Relaxed crystal structures

Fe2CoGe (Pmmn), relaxed in r2SCAN:
{"group": "Pmmn", "origin": 2, "cell": {"a": 4.181, "b": 5.122, "c": 4.523}, "sites": [["Fe", "4e", 0.25, 0.5063, 0.1563], ["Co", "2a", 0.25, 0.25, 0.657], ["Ge", "2b", 0.25, 0.75, 0.6618]]}
